Relaxed surfaces of Fe2O3 (R-3c)

Miller indices refer to the conventional cell with roughly a = 5.0 Å, c = 13.8 Å. A slab's termination, or an adsorbate's site, needn't be the most stable one. Unless it was free, the lattice is the bulk crystal's, which may come from another functional.

A (01-12) slab with CO added as an adsorbate (CFe16O25), relaxed in r2SCAN+U with the first 12 atoms held:
42
Lattice="5.0481 5.4414 0 -5.0481 5.4414 0 0 0 20.0874" pbc="T T F"
O 0.805 3.527 5.887
O -3.338 6.248 5.886
O 1.712 6.248 5.886
O 0.805 8.969 5.884
Fe 0.169 1.767 6.299
Fe -2.704 4.488 6.295
Fe 2.345 4.485 6.299
Fe 0.171 7.208 6.296
O -1.536 2.954 6.846
O -0.996 5.675 6.845
O -1.536 8.395 6.847
O 4.052 5.674 6.85
Fe -0.112 4.177 7.659
Fe -2.413 6.879 7.686
Fe 2.583 6.898 7.707
Fe -0.072 9.604 7.68
O 0.834 2.172 8.089
O -3.319 4.877 8.132
O 1.677 4.881 8.123
O 0.791 7.592 8.171
O -0.846 9.479 9.443
O -0.815 3.966 9.522
O 3.344 6.688 9.534
O -1.725 6.769 9.475
Fe 0.065 2.048 9.766
Fe 2.473 4.76 9.832
Fe -2.631 4.826 9.949
Fe -0.025 7.58 9.994
O -4.105 6.033 10.615
O 1.459 3.304 10.712
O 1.498 8.764 10.73
O 1.09 5.989 10.822
Fe -0.099 4.559 11.288
Fe 2.583 7.332 11.426
Fe -0.189 9.979 11.446
Fe -2.515 7.188 11.535
O -1.71 5.421 11.685
O -0.954 8.223 11.747
O -0.728 2.9 12.343
O 4.073 6.188 12.557
C -0.157 1.77 12.695
O 1.035 1.686 13.053

A (01-12) slab with CO added as an adsorbate (CFe16O25), relaxed in r2SCAN+U with the first 12 atoms held:
42
Lattice="5.0481 5.4414 0 -5.0481 5.4414 0 0 0 20.0874" pbc="T T F"
O 0.805 3.527 5.887
O -3.338 6.248 5.886
O 1.712 6.248 5.886
O 0.805 8.969 5.884
Fe 0.169 1.767 6.299
Fe -2.704 4.488 6.295
Fe 2.345 4.485 6.299
Fe 0.171 7.208 6.296
O -1.536 2.954 6.846
O -0.996 5.675 6.845
O -1.536 8.395 6.847
O 4.052 5.674 6.85
Fe -0.09 4.17 7.677
Fe -2.449 6.889 7.663
Fe 2.601 6.89 7.663
Fe -0.083 9.612 7.666
O 0.805 2.147 8.143
O -3.333 4.865 8.145
O 1.709 4.868 8.14
O 0.805 7.592 8.139
O -1.715 6.767 9.446
O 3.331 6.775 9.446
O -0.821 9.497 9.446
O -0.798 4.048 9.471
Fe 0.074 2.054 9.927
Fe -2.587 4.748 9.924
Fe 2.424 4.751 9.921
Fe 0.076 7.48 9.918
O 1.537 3.238 10.742
O -4.067 5.972 10.74
O 0.987 5.98 10.723
O 1.527 8.695 10.74
Fe -2.352 7.153 11.28
Fe 2.688 7.158 11.275
Fe -0.183 9.887 11.28
Fe -0.166 4.447 11.381
O -0.824 2.662 11.719
O -1.734 5.399 11.721
O 3.307 5.386 11.719
O -0.814 8.12 11.709
C 0.943 4.492 13.422
O 1.472 4.383 14.406
